Relaxed structures from a DFT study of aniline adsorbed on bare C54-TiSi2(001)

They can include metastable forms and reference structures, such as a clean host or a free molecule. Learned potentials proposed many of the starting structures, and made any amorphous part.

A slab (6 C, 7 H, 1 N, 64 Si and 32 Ti atoms), relaxed in r2SCAN+rVV10 with the first 48 atoms held:
110
Lattice="12.5473 0 0 -1.763 12.492 0 0 0 27" pbc="T T F"
Si 4.962 0.254 5
Ti 2.242 0.781 5
Si 12.07 1.307 5
Si 9.447 1.816 5
Ti 6.727 2.342 5
Si 4.008 2.869 5
Si 1.384 3.377 5
Ti 11.212 3.904 5
Si 8.493 4.43 5
Si 5.869 4.939 5
Ti 3.15 5.465 5
Si 0.43 5.992 5
Si 10.354 6.5 5
Ti 7.635 7.027 5
Si 4.915 7.553 5
Si 2.292 8.062 5
Ti -0.428 8.588 5
Si 9.4 9.115 5
Si 6.776 9.623 5
Ti 4.057 10.15 5
Si 1.337 10.676 5
Si -1.286 11.184 5
Ti 8.542 11.711 5
Si 5.822 12.238 5
Ti 0 0 7.127
Si 9.828 0.527 7.127
Si 7.204 1.035 7.127
Ti 4.485 1.562 7.127
Si 1.765 2.088 7.127
Si 11.689 2.596 7.127
Ti 8.97 3.123 7.127
Si 6.25 3.65 7.127
Si 3.627 4.158 7.127
Ti 0.907 4.684 7.127
Si 10.735 5.211 7.127
Si 8.112 5.719 7.127
Ti 5.392 6.246 7.127
Si 2.673 6.773 7.127
Si 0.049 7.281 7.127
Ti 9.877 7.808 7.127
Si 7.157 8.334 7.127
Si 4.534 8.842 7.127
Ti 1.815 9.369 7.127
Si -0.905 9.896 7.127
Si 9.019 10.404 7.127
Ti 6.299 10.931 7.127
Si 3.58 11.457 7.127
Si 0.956 11.965 7.127
Si 3.555 0.541 9.245
Si 9.893 4.171 9.245
Si 4.621 5.127 9.226
Si 1.685 5.808 9.23
Si 2.749 10.404 9.225
Ti 4.541 12.477 9.227
Si 0.94 1.039 9.296
Ti 10.786 1.542 9.348
Si 8.08 2.045 9.261
Si 5.441 2.515 9.292
Ti 7.2 4.668 9.338
Ti 11.64 6.255 9.251
Si 8.917 6.824 9.27
Si 6.293 7.321 9.312
Ti 3.607 7.789 9.323
Si 0.877 8.352 9.272
Si 10.815 8.791 9.277
Ti 8.083 9.364 9.252
Si 5.376 9.904 9.316
Ti 0.027 10.936 9.284
Si 9.884 11.4 9.259
Si 7.267 11.911 9.29
Ti 2.694 3.155 9.385
Si -0.024 3.713 9.354
Si 3.194 5.583 11.022
Ti 9.268 5.465 11.348
Si 3.159 9.278 11.288
Ti 8.623 0.737 11.389
Si 3.398 1.641 11.408
Ti 0.355 2.324 11.413
Si 10.264 3.097 11.378
Si 7.751 3.165 11.386
Ti 5.056 3.811 11.422
Si 6.442 6.109 11.375
Si 11.052 7.405 11.443
Si 8.538 8.07 11.404
Si 0.596 9.621 11.369
Ti 10.422 10.06 11.39
Si 4.985 11.289 11.42
Ti 2.296 11.696 11.352
Si -0.44 12.315 11.424
Si 9.545 12.477 11.398
Si 5.935 1.178 11.455
Si -0.525 5.065 11.517
Ti 1.23 7.12 11.505
Ti 5.882 8.678 11.514
Si 7.684 10.587 11.461
Si 2.471 3.627 12.174
H 4.25 6.259 13.668
N 1.726 7.115 13.751
H 1.829 6.116 13.925
C 4.151 7.29 13.986
H 6.271 7.607 14.105
C 2.889 7.854 14.14
H 0.891 7.439 14.229
C 5.291 8.069 14.196
C 2.769 9.178 14.563
C 5.173 9.404 14.582
H 1.783 9.617 14.679
H 6.059 10.005 14.743
C 3.905 9.944 14.786
H 3.8 10.977 15.095

A slab (6 C, 7 H, 1 N, 64 Si and 32 Ti atoms), relaxed in r2SCAN+rVV10 with the first 48 atoms held:
110
Lattice="12.5473 0 0 -1.763 12.492 0 0 0 27" pbc="T T F"
Si 4.962 0.254 5
Ti 2.242 0.781 5
Si 12.07 1.307 5
Si 9.447 1.816 5
Ti 6.727 2.342 5
Si 4.008 2.869 5
Si 1.384 3.377 5
Ti 11.212 3.904 5
Si 8.493 4.43 5
Si 5.869 4.939 5
Ti 3.15 5.465 5
Si 0.43 5.992 5
Si 10.354 6.5 5
Ti 7.635 7.027 5
Si 4.915 7.553 5
Si 2.292 8.062 5
Ti -0.428 8.588 5
Si 9.4 9.115 5
Si 6.776 9.623 5
Ti 4.057 10.15 5
Si 1.337 10.676 5
Si -1.286 11.184 5
Ti 8.542 11.711 5
Si 5.822 12.238 5
Ti 0 0 7.127
Si 9.828 0.527 7.127
Si 7.204 1.035 7.127
Ti 4.485 1.562 7.127
Si 1.765 2.088 7.127
Si 11.689 2.596 7.127
Ti 8.97 3.123 7.127
Si 6.25 3.65 7.127
Si 3.627 4.158 7.127
Ti 0.907 4.684 7.127
Si 10.735 5.211 7.127
Si 8.112 5.719 7.127
Ti 5.392 6.246 7.127
Si 2.673 6.773 7.127
Si 0.049 7.281 7.127
Ti 9.877 7.808 7.127
Si 7.157 8.334 7.127
Si 4.534 8.842 7.127
Ti 1.815 9.369 7.127
Si -0.905 9.896 7.127
Si 9.019 10.404 7.127
Ti 6.299 10.931 7.127
Si 3.58 11.457 7.127
Si 0.956 11.965 7.127
Si 0.892 1.089 9.232
Ti 2.701 3.122 9.247
Ti 11.657 6.247 9.247
Si 0.928 8.276 9.229
Ti 8.087 9.373 9.249
Si 3.548 0.564 9.321
Ti 10.752 1.567 9.339
Si 8.057 2.057 9.262
Si 5.431 2.541 9.295
Si -0.04 3.706 9.28
Si 9.872 4.2 9.263
Si 4.484 5.176 9.263
Si 1.853 5.662 9.279
Si 8.927 6.828 9.29
Si 6.301 7.319 9.264
Ti 3.607 7.807 9.338
Si 10.813 8.8 9.32
Si 5.348 9.951 9.294
Si 2.724 10.44 9.289
Ti 0.025 10.933 9.344
Si 9.881 11.422 9.279
Si 7.246 11.91 9.295
Ti 4.51 12.49 9.252
Ti 7.178 4.687 9.351
Si 0.508 9.351 11.306
Si -0.51 12.49 11.311
Si 11.29 0.073 11.395
Ti 8.618 0.746 11.388
Ti 0.351 2.394 11.376
Si 10.224 3.085 11.397
Si 7.711 3.165 11.398
Ti 5.011 3.854 11.389
Ti 9.341 5.524 11.387
Si 6.64 6.207 11.399
Si 4.131 6.299 11.393
Ti 1.451 6.964 11.377
Ti 5.753 8.636 11.395
Si 3.046 9.264 11.404
Si 5.86 1.178 11.479
Si 3.079 1.959 11.481
Si 2.256 4.32 11.453
Si -0.452 5.045 11.45
Si 11.283 7.402 11.498
Si 8.51 8.195 11.47
Ti 10.432 10.125 11.454
Si 7.675 10.556 11.476
Si 4.951 11.311 11.471
Ti 2.182 11.743 11.489
N 1.74 11.596 13.775
H 0.232 9.383 13.948
H 2.261 10.763 14.037
C -0.313 10.303 14.12
C 0.37 11.525 14.181
H 2.209 12.407 14.167
H 10.336 9.314 14.323
C 10.856 10.267 14.349
C 1.452 0.186 14.555
H 1.986 1.128 14.613
C 10.168 11.436 14.672
C 0.083 0.139 14.805
H 9.098 11.404 14.834
H 12.108 1.046 15.084

A slab (6 C, 7 H, 1 N, 64 Si and 32 Ti atoms), relaxed in r2SCAN+rVV10 with the first 48 atoms held:
110
Lattice="12.5473 0 0 -1.763 12.492 0 0 0 27" pbc="T T F"
Si 4.962 0.254 5
Ti 2.242 0.781 5
Si 12.07 1.307 5
Si 9.447 1.816 5
Ti 6.727 2.342 5
Si 4.008 2.869 5
Si 1.384 3.377 5
Ti 11.212 3.904 5
Si 8.493 4.43 5
Si 5.869 4.939 5
Ti 3.15 5.465 5
Si 0.43 5.992 5
Si 10.354 6.5 5
Ti 7.635 7.027 5
Si 4.915 7.553 5
Si 2.292 8.062 5
Ti -0.428 8.588 5
Si 9.4 9.115 5
Si 6.776 9.623 5
Ti 4.057 10.15 5
Si 1.337 10.676 5
Si -1.286 11.184 5
Ti 8.542 11.711 5
Si 5.822 12.238 5
Ti 0 0 7.127
Si 9.828 0.527 7.127
Si 7.204 1.035 7.127
Ti 4.485 1.562 7.127
Si 1.765 2.088 7.127
Si 11.689 2.596 7.127
Ti 8.97 3.123 7.127
Si 6.25 3.65 7.127
Si 3.627 4.158 7.127
Ti 0.907 4.684 7.127
Si 10.735 5.211 7.127
Si 8.112 5.719 7.127
Ti 5.392 6.246 7.127
Si 2.673 6.773 7.127
Si 0.049 7.281 7.127
Ti 9.877 7.808 7.127
Si 7.157 8.334 7.127
Si 4.534 8.842 7.127
Ti 1.815 9.369 7.127
Si -0.905 9.896 7.127
Si 9.019 10.404 7.127
Ti 6.299 10.931 7.127
Si 3.58 11.457 7.127
Si 0.956 11.965 7.127
Si 0.889 1.089 9.234
Ti 2.704 3.124 9.243
Ti 11.657 6.246 9.249
Si 0.92 8.277 9.229
Ti 4.51 12.489 9.25
Si 3.55 0.565 9.317
Ti 10.753 1.564 9.338
Si 8.059 2.051 9.261
Si 5.432 2.541 9.294
Si -0.04 3.707 9.277
Si 9.877 4.192 9.265
Si 4.487 5.173 9.261
Si 1.853 5.663 9.282
Si 8.928 6.828 9.295
Si 6.303 7.314 9.262
Ti 3.607 7.806 9.338
Si 10.811 8.806 9.33
Ti 8.088 9.371 9.251
Si 5.349 9.951 9.29
Si 2.725 10.435 9.284
Ti 0.024 10.932 9.345
Si 9.875 11.418 9.282
Si 7.248 11.91 9.292
Ti 7.181 4.683 9.351
Si 1.304 0.026 11.325
Si 0.537 9.366 11.303
Si 11.321 0.101 11.39
Ti 8.61 0.735 11.391
Ti 0.367 2.406 11.376
Si 10.223 3.067 11.401
Si 7.71 3.157 11.397
Ti 5.018 3.853 11.39
Si -0.442 5.032 11.443
Ti 9.342 5.513 11.389
Si 6.646 6.205 11.399
Si 4.131 6.292 11.39
Ti 1.455 6.971 11.378
Ti 5.737 8.625 11.389
Si 3.055 9.276 11.408
Si 5.85 1.172 11.477
Si 3.097 1.96 11.478
Si 2.276 4.317 11.455
Si 11.281 7.383 11.502
Si 8.495 8.191 11.479
Ti 10.402 10.127 11.494
Si 7.63 10.551 11.466
Si 4.941 11.3 11.464
Ti 2.177 11.738 11.455
N 10.781 10.204 13.788
H 10.912 9.223 14.024
H 0.789 9.454 13.992
C 0.626 10.509 14.175
H 9.896 10.513 14.179
C -0.671 11.018 14.218
H 2.722 10.955 14.352
C 1.716 11.361 14.378
H 12.42 0.25 14.607
C -0.879 12.351 14.562
C 3.27 0.216 14.67
C 1.969 0.696 14.796
H 4.115 0.876 14.815
H 1.798 1.736 15.045

A slab (6 C, 7 H, 1 N, 64 Si and 32 Ti atoms), relaxed in r2SCAN+rVV10 with the first 48 atoms held:
110
Lattice="12.5473 0 0 -1.763 12.492 0 0 0 27" pbc="T T F"
Si 4.962 0.254 5
Ti 2.242 0.781 5
Si 12.07 1.307 5
Si 9.447 1.816 5
Ti 6.727 2.342 5
Si 4.008 2.869 5
Si 1.384 3.377 5
Ti 11.212 3.904 5
Si 8.493 4.43 5
Si 5.869 4.939 5
Ti 3.15 5.465 5
Si 0.43 5.992 5
Si 10.354 6.5 5
Ti 7.635 7.027 5
Si 4.915 7.553 5
Si 2.292 8.062 5
Ti -0.428 8.588 5
Si 9.4 9.115 5
Si 6.776 9.623 5
Ti 4.057 10.15 5
Si 1.337 10.676 5
Si -1.286 11.184 5
Ti 8.542 11.711 5
Si 5.822 12.238 5
Ti 0 0 7.127
Si 9.828 0.527 7.127
Si 7.204 1.035 7.127
Ti 4.485 1.562 7.127
Si 1.765 2.088 7.127
Si 11.689 2.596 7.127
Ti 8.97 3.123 7.127
Si 6.25 3.65 7.127
Si 3.627 4.158 7.127
Ti 0.907 4.684 7.127
Si 10.735 5.211 7.127
Si 8.112 5.719 7.127
Ti 5.392 6.246 7.127
Si 2.673 6.773 7.127
Si 0.049 7.281 7.127
Ti 9.877 7.808 7.127
Si 7.157 8.334 7.127
Si 4.534 8.842 7.127
Ti 1.815 9.369 7.127
Si -0.905 9.896 7.127
Si 9.019 10.404 7.127
Ti 6.299 10.931 7.127
Si 3.58 11.457 7.127
Si 0.956 11.965 7.127
Ti 6.263 0 9.238
Si 8.068 2.059 9.229
Ti 2.698 3.111 9.242
Ti 8.087 9.369 9.241
Si 3.535 0.568 9.292
Si 0.922 1.053 9.253
Ti 10.752 1.564 9.309
Si 5.418 2.562 9.315
Si -0.044 3.668 9.265
Si 9.884 4.199 9.307
Si 4.469 5.181 9.286
Si 1.854 5.655 9.278
Ti -0.862 6.249 9.296
Si 8.945 6.784 9.329
Si 6.322 7.287 9.274
Ti 3.598 7.805 9.327
Si 0.904 8.321 9.257
Si 10.814 8.82 9.265
Si 5.354 9.946 9.275
Si 2.727 10.436 9.259
Ti 0.031 10.928 9.327
Si 9.869 11.43 9.255
Si 7.244 11.923 9.285
Ti 7.174 4.707 9.43
Si 7.643 3.105 11.337
Si 11.26 0.096 11.361
Ti 8.602 0.756 11.374
Ti 0.379 2.339 11.386
Si 10.213 3.012 11.4
Si 2.246 4.316 11.442
Si -0.329 4.87 11.382
Si 4.155 6.369 11.392
Ti 1.429 6.979 11.359
Si 11.15 7.645 11.386
Si 8.477 8.105 11.421
Ti 5.783 8.651 11.364
Si 3.085 9.296 11.376
Si 0.551 9.43 11.392
Ti 10.379 10.139 11.392
Si 7.659 10.578 11.445
Si 4.985 11.292 11.435
Ti 2.208 11.749 11.395
Si -0.496 12.4 11.368
Si 5.865 1.18 11.46
Si 3.082 1.906 11.456
Ti 4.927 3.839 11.489
Ti 9.487 5.521 11.626
Si 6.656 6.213 11.561
C 7.046 5.898 13.563
N 5.566 3.961 13.714
C 6.895 4.473 13.829
C 8.419 6.426 13.784
C 7.975 3.642 13.93
C 9.32 4.178 13.917
C 9.486 5.567 14.025
H 6.259 6.493 14.036
H 8.527 7.478 14.004
H 7.825 2.582 14.102
H 5.476 3.025 14.098
H 10.142 3.521 14.167
H 4.883 4.573 14.152
H 10.46 5.976 14.266

A slab (64 Si and 32 Ti atoms), relaxed in r2SCAN+rVV10 with the first 48 atoms held:
96
Lattice="12.5473 0 0 -1.763 12.492 0 0 0 23" pbc="T T F"
Si 4.962 0.254 5
Ti 2.242 0.781 5
Si 12.07 1.307 5
Si 9.447 1.816 5
Ti 6.727 2.342 5
Si 4.008 2.869 5
Si 1.384 3.377 5
Ti 11.212 3.904 5
Si 8.493 4.43 5
Si 5.869 4.939 5
Ti 3.15 5.465 5
Si 0.43 5.992 5
Si 10.354 6.5 5
Ti 7.635 7.027 5
Si 4.915 7.553 5
Si 2.292 8.062 5
Ti -0.428 8.588 5
Si 9.4 9.115 5
Si 6.776 9.623 5
Ti 4.057 10.15 5
Si 1.337 10.676 5
Si -1.286 11.184 5
Ti 8.542 11.711 5
Si 5.822 12.238 5
Ti 0 0 7.127
Si 9.828 0.527 7.127
Si 7.204 1.035 7.127
Ti 4.485 1.562 7.127
Si 1.765 2.088 7.127
Si 11.689 2.596 7.127
Ti 8.97 3.123 7.127
Si 6.25 3.65 7.127
Si 3.627 4.158 7.127
Ti 0.907 4.684 7.127
Si 10.735 5.211 7.127
Si 8.112 5.719 7.127
Ti 5.392 6.246 7.127
Si 2.673 6.773 7.127
Si 0.049 7.281 7.127
Ti 9.877 7.808 7.127
Si 7.157 8.334 7.127
Si 4.534 8.842 7.127
Ti 1.815 9.369 7.127
Si -0.905 9.896 7.127
Si 9.019 10.404 7.127
Ti 6.299 10.931 7.127
Si 3.58 11.457 7.127
Si 0.956 11.965 7.127
Si 3.56 0.543 9.248
Si 9.869 4.19 9.248
Si 4.595 5.116 9.218
Si 1.725 5.767 9.233
Ti 11.647 6.257 9.248
Si 0.899 8.33 9.246
Ti 8.076 9.369 9.245
Ti 4.538 12.472 9.232
Si 0.919 1.066 9.275
Ti 10.769 1.555 9.344
Si 8.071 2.051 9.263
Si 5.446 2.506 9.291
Si -0.034 3.718 9.339
Si 8.909 6.837 9.28
Si 6.314 7.31 9.289
Ti 3.624 7.78 9.34
Si 10.808 8.791 9.27
Si 5.375 9.916 9.298
Si 2.761 10.378 9.254
Ti 0.031 10.937 9.325
Si 9.889 11.413 9.255
Si 7.264 11.915 9.292
Ti 2.697 3.151 9.379
Ti 7.177 4.68 9.362
Si 3.293 5.666 11.112
Ti 9.217 5.489 11.346
Ti 8.614 0.731 11.39
Si 3.308 1.639 11.414
Ti 0.336 2.362 11.402
Si 10.245 3.12 11.38
Si 7.742 3.16 11.386
Ti 5.003 3.763 11.426
Si 6.154 6.128 11.379
Ti 1.204 7.03 11.392
Si 11.021 7.403 11.436
Ti 5.936 8.708 11.44
Si 3.155 9.244 11.373
Si 0.642 9.505 11.356
Ti 10.477 10.086 11.365
Si 4.954 11.291 11.443
Ti 2.251 11.684 11.35
Si -0.492 12.413 11.402
Si 9.52 12.485 11.394
Si 5.899 1.156 11.459
Si -0.623 5.08 11.538
Si 8.574 8.163 11.453
Si 7.772 10.576 11.474
Si 2.42 3.69 12.109

A slab (6 C, 7 H, 1 N, 64 Si and 32 Ti atoms), relaxed in rev-vdW-DF2 with the first 48 atoms held:
110
Lattice="12.6175 0 0 -1.7729 12.5619 0 0 0 27.1512" pbc="T T F"
Si 4.99 0.255 5.028
Ti 2.255 0.785 5.028
Si 12.138 1.314 5.028
Si 9.5 1.826 5.028
Ti 6.765 2.355 5.028
Si 4.03 2.885 5.028
Si 1.392 3.396 5.028
Ti 11.275 3.926 5.028
Si 8.541 4.455 5.028
Si 5.902 4.967 5.028
Ti 3.168 5.496 5.028
Si 0.432 6.026 5.028
Si 10.412 6.536 5.028
Ti 7.678 7.066 5.028
Si 4.942 7.595 5.028
Si 2.305 8.107 5.028
Ti -0.43 8.636 5.028
Si 9.453 9.166 5.028
Si 6.814 9.677 5.028
Ti 4.08 10.207 5.028
Si 1.344 10.736 5.028
Si -1.293 11.247 5.028
Ti 8.59 11.777 5.028
Si 5.855 12.306 5.028
Ti 0 0 7.167
Si 9.883 0.53 7.167
Si 7.244 1.041 7.167
Ti 4.51 1.571 7.167
Si 1.775 2.1 7.167
Si 11.755 2.611 7.167
Ti 9.02 3.141 7.167
Si 6.285 3.67 7.167
Si 3.647 4.181 7.167
Ti 0.912 4.71 7.167
Si 10.795 5.24 7.167
Si 8.157 5.751 7.167
Ti 5.422 6.281 7.167
Si 2.688 6.811 7.167
Si 0.049 7.322 7.167
Ti 9.932 7.852 7.167
Si 7.197 8.381 7.167
Si 4.559 8.892 7.167
Ti 1.825 9.421 7.167
Si -0.91 9.951 7.167
Si 9.069 10.462 7.167
Ti 6.334 10.992 7.167
Si 3.6 11.521 7.167
Si 0.961 12.032 7.167
Si 3.575 0.545 9.298
Si 0.943 1.039 9.347
Si 8.124 2.072 9.314
Si 5.466 2.534 9.339
Si 9.951 4.186 9.295
Si 4.643 5.157 9.275
Si 1.697 5.824 9.294
Ti 11.709 6.285 9.303
Si 8.975 6.846 9.309
Si 0.886 8.408 9.326
Si 10.869 8.845 9.327
Ti 8.129 9.418 9.32
Si 2.754 10.461 9.277
Ti 0.023 10.999 9.325
Si 9.941 11.476 9.313
Si 7.292 11.993 9.334
Ti 4.56 12.553 9.28
Ti 10.846 1.552 9.39
Ti 2.71 3.165 9.43
Si -0.008 3.724 9.403
Ti 7.24 4.7 9.381
Si 6.322 7.347 9.371
Ti 3.632 7.835 9.367
Si 5.414 9.965 9.361
Si 3.238 5.653 11.104
Ti 8.649 0.764 11.442
Si 10.343 3.095 11.44
Si 7.798 3.23 11.447
Ti 9.364 5.492 11.4
Si 8.584 8.043 11.446
Si 3.164 9.308 11.351
Si 0.567 9.704 11.444
Ti 10.446 10.121 11.443
Ti 2.312 11.757 11.407
Si 11.349 0.01 11.465
Si 5.96 1.207 11.518
Si 3.413 1.65 11.484
Ti 0.361 2.32 11.469
Ti 5.07 3.835 11.471
Si 6.495 6.126 11.456
Si 11.141 7.476 11.491
Si 7.668 10.713 11.505
Si 5.005 11.35 11.48
Si -0.441 12.352 11.495
Si -0.444 5.074 11.566
Ti 1.242 7.176 11.559
Ti 5.91 8.726 11.556
Si 2.458 3.657 12.215
H 4.328 6.378 13.712
N 1.771 7.191 13.813
H 1.897 6.186 13.993
C 4.206 7.416 14.029
H 6.333 7.772 14.149
C 2.927 7.957 14.19
C 5.337 8.22 14.236
H 0.927 7.502 14.304
C 2.785 9.286 14.612
C 5.193 9.557 14.628
H 1.784 9.71 14.735
C 3.912 10.076 14.834
H 6.075 10.179 14.788
H 3.787 11.115 15.144

A slab (6 C, 7 H, 1 N, 64 Si and 32 Ti atoms), relaxed in vdW-DF2 with the first 48 atoms held:
110
Lattice="12.8861 0 0 -1.8106 12.8293 0 0 0 27.729" pbc="T T F"
Si 5.096 0.261 5.135
Ti 2.303 0.802 5.135
Si 12.396 1.342 5.135
Si 9.702 1.865 5.135
Ti 6.909 2.405 5.135
Si 4.116 2.946 5.135
Si 1.421 3.468 5.135
Ti 11.515 4.009 5.135
Si 8.722 4.55 5.135
Si 6.028 5.072 5.135
Ti 3.235 5.613 5.135
Si 0.442 6.154 5.135
Si 10.634 6.676 5.135
Ti 7.841 7.217 5.135
Si 5.048 7.757 5.135
Si 2.354 8.28 5.135
Ti -0.44 8.82 5.135
Si 9.654 9.361 5.135
Si 6.959 9.883 5.135
Ti 4.166 10.424 5.135
Si 1.373 10.964 5.135
Si -1.321 11.486 5.135
Ti 8.773 12.027 5.135
Si 5.979 12.568 5.135
Ti 0 0 7.319
Si 10.093 0.541 7.319
Si 7.399 1.063 7.319
Ti 4.606 1.604 7.319
Si 1.813 2.144 7.319
Si 12.005 2.666 7.319
Ti 9.212 3.207 7.319
Si 6.419 3.749 7.319
Si 3.725 4.27 7.319
Ti 0.931 4.811 7.319
Si 11.025 5.352 7.319
Si 8.331 5.873 7.319
Ti 5.538 6.415 7.319
Si 2.745 6.956 7.319
Si 0.05 7.478 7.319
Ti 10.144 8.019 7.319
Si 7.35 8.559 7.319
Si 4.656 9.081 7.319
Ti 1.864 9.622 7.319
Si -0.929 10.163 7.319
Si 9.262 10.685 7.319
Ti 6.469 11.226 7.319
Si 3.677 11.766 7.319
Si 0.982 12.288 7.319
Si 11.113 9.029 9.434
Ti 6.459 0 9.528
Si 3.595 0.592 9.548
Si 8.28 2.164 9.477
Si 5.568 2.595 9.502
Si 10.187 4.196 9.48
Si 4.717 5.31 9.473
Si 1.718 5.95 9.481
Ti 11.951 6.41 9.521
Si 9.181 6.987 9.469
Ti 3.707 7.996 9.521
Si 0.876 8.624 9.533
Si 5.583 10.165 9.505
Si 2.847 10.652 9.494
Si 10.266 11.63 9.452
Si 7.341 12.293 9.464
Si 0.977 1.034 9.578
Ti 11.101 1.572 9.557
Ti 2.76 3.245 9.624
Si -0.005 3.824 9.565
Ti 7.373 4.817 9.559
Si 6.447 7.479 9.576
Ti 8.316 9.638 9.604
Ti 0.018 11.273 9.565
Si 3.249 5.762 11.307
Si 8.876 12.032 11.43
Ti 9.522 5.512 11.537
Ti 8.705 0.792 11.58
Si 10.534 3.047 11.65
Ti 5.19 3.965 11.63
Si 3.234 9.468 11.604
Ti 10.827 10.141 11.64
Ti 2.437 12.013 11.604
Ti 0.5 2.507 11.676
Si 7.997 3.283 11.657
Ti 1.202 7.319 11.725
Si 8.786 7.957 11.67
Ti 6.004 8.947 11.652
Si 0.767 9.918 11.702
Si 5.981 1.458 11.758
Si 3.428 1.645 11.817
Si -0.623 4.981 11.849
Si 6.621 6.376 11.774
Si -1.488 12.694 11.756
Si 11.425 7.183 12.088
Si 4.936 12.089 12.196
Si 2.667 3.717 12.544
Si 8.247 10.024 12.634
N 1.531 7.164 14.084
H 1.721 6.172 14.237
H 4.147 6.591 14.359
H 0.608 7.357 14.469
C 3.881 7.571 14.737
C 2.547 7.998 14.707
H 5.903 8.092 15.25
C 4.873 8.427 15.232
C 2.205 9.267 15.191
H 1.172 9.597 15.161
C 4.539 9.704 15.7
C 3.201 10.116 15.686
H 2.931 11.1 16.048
H 5.31 10.368 16.067

A slab (6 C, 7 H, 1 N, 64 Si and 32 Ti atoms), relaxed in optB88-vdW with the first 48 atoms held:
110
Lattice="12.6778 0 0 -1.7814 12.6219 0 0 0 27.2808" pbc="T T F"
Si 5.014 0.257 5.052
Ti 2.265 0.789 5.052
Si 12.195 1.321 5.052
Si 9.545 1.835 5.052
Ti 6.797 2.366 5.052
Si 4.05 2.899 5.052
Si 1.398 3.412 5.052
Ti 11.329 3.945 5.052
Si 8.581 4.476 5.052
Si 5.93 4.99 5.052
Ti 3.183 5.522 5.052
Si 0.434 6.054 5.052
Si 10.462 6.568 5.052
Ti 7.714 7.1 5.052
Si 4.966 7.632 5.052
Si 2.316 8.146 5.052
Ti -0.433 8.677 5.052
Si 9.498 9.21 5.052
Si 6.847 9.723 5.052
Ti 4.099 10.256 5.052
Si 1.351 10.787 5.052
Si -1.299 11.3 5.052
Ti 8.631 11.833 5.052
Si 5.883 12.365 5.052
Ti 0 0 7.201
Si 9.93 0.532 7.201
Si 7.279 1.046 7.201
Ti 4.532 1.578 7.201
Si 1.783 2.11 7.201
Si 11.811 2.623 7.201
Ti 9.063 3.156 7.201
Si 6.315 3.688 7.201
Si 3.665 4.201 7.201
Ti 0.916 4.733 7.201
Si 10.847 5.265 7.201
Si 8.196 5.779 7.201
Ti 5.448 6.311 7.201
Si 2.701 6.843 7.201
Si 0.049 7.357 7.201
Ti 9.98 7.889 7.201
Si 7.231 8.421 7.201
Si 4.581 8.934 7.201
Ti 1.834 9.466 7.201
Si -0.914 9.999 7.201
Si 9.113 10.512 7.201
Ti 6.364 11.045 7.201
Si 3.617 11.576 7.201
Si 0.966 12.089 7.201
Si 3.59 0.56 9.339
Si 9.985 4.214 9.335
Si 4.667 5.187 9.32
Si 1.703 5.851 9.329
Ti 11.759 6.32 9.335
Ti 8.167 9.46 9.337
Si 2.772 10.501 9.314
Si 9.999 11.528 9.348
Ti 4.586 12.609 9.316
Si 0.939 1.061 9.381
Ti 10.894 1.564 9.438
Si 8.173 2.076 9.357
Si 5.496 2.538 9.377
Si -0.006 3.76 9.445
Ti 7.271 4.723 9.441
Si 9.003 6.906 9.357
Si 6.347 7.394 9.414
Ti 3.651 7.871 9.4
Si 0.896 8.432 9.36
Si 10.923 8.872 9.363
Si 5.444 10.015 9.41
Ti 0.027 11.056 9.397
Si 7.33 12.029 9.385
Ti 2.724 3.177 9.47
Si 3.234 5.643 11.144
Ti 9.359 5.531 11.425
Si 3.198 9.359 11.396
Ti 2.303 11.805 11.425
Ti 8.701 0.738 11.473
Si 3.467 1.651 11.545
Ti 0.346 2.363 11.503
Si 7.865 3.202 11.51
Si 10.391 3.153 11.498
Ti 5.115 3.85 11.503
Si 6.466 6.181 11.504
Si 8.644 8.169 11.535
Si 0.631 9.681 11.473
Ti 10.559 10.174 11.461
Si 5.012 11.421 11.543
Si -0.494 12.504 11.534
Si 9.601 12.592 11.513
Si 5.993 1.198 11.573
Si -0.509 5.14 11.641
Ti 1.243 7.178 11.595
Si 11.167 7.475 11.563
Ti 5.953 8.784 11.601
Si 7.822 10.631 11.618
Si 2.497 3.644 12.285
H 4.33 6.419 13.799
N 1.749 7.156 13.858
H 1.9 6.155 14.026
C 4.173 7.447 14.122
H 0.892 7.434 14.343
H 6.283 7.867 14.275
C 2.879 7.95 14.263
C 5.276 8.28 14.354
C 2.69 9.271 14.69
C 5.087 9.609 14.753
H 1.679 9.664 14.794
C 3.789 10.09 14.937
H 5.945 10.254 14.929
H 3.63 11.12 15.252

The free adsorbate (6 C, 7 H and 1 N atoms), relaxed in optB88-vdW:
14
pbc="F F F"
N 2.299 -0.178 0.235
C 0.915 -0.071 0.089
C 0.106 -1.218 0.078
C -1.278 -1.103 -0.005
C -1.887 0.15 -0.079
C -1.085 1.291 -0.068
C 0.299 1.188 0.014
H 2.837 0.613 -0.098
H 2.703 -1.062 -0.052
H 0.57 -2.201 0.141
H -1.886 -2.005 -0.012
H -2.968 0.235 -0.144
H -1.542 2.277 -0.126
H 0.915 2.087 0.027
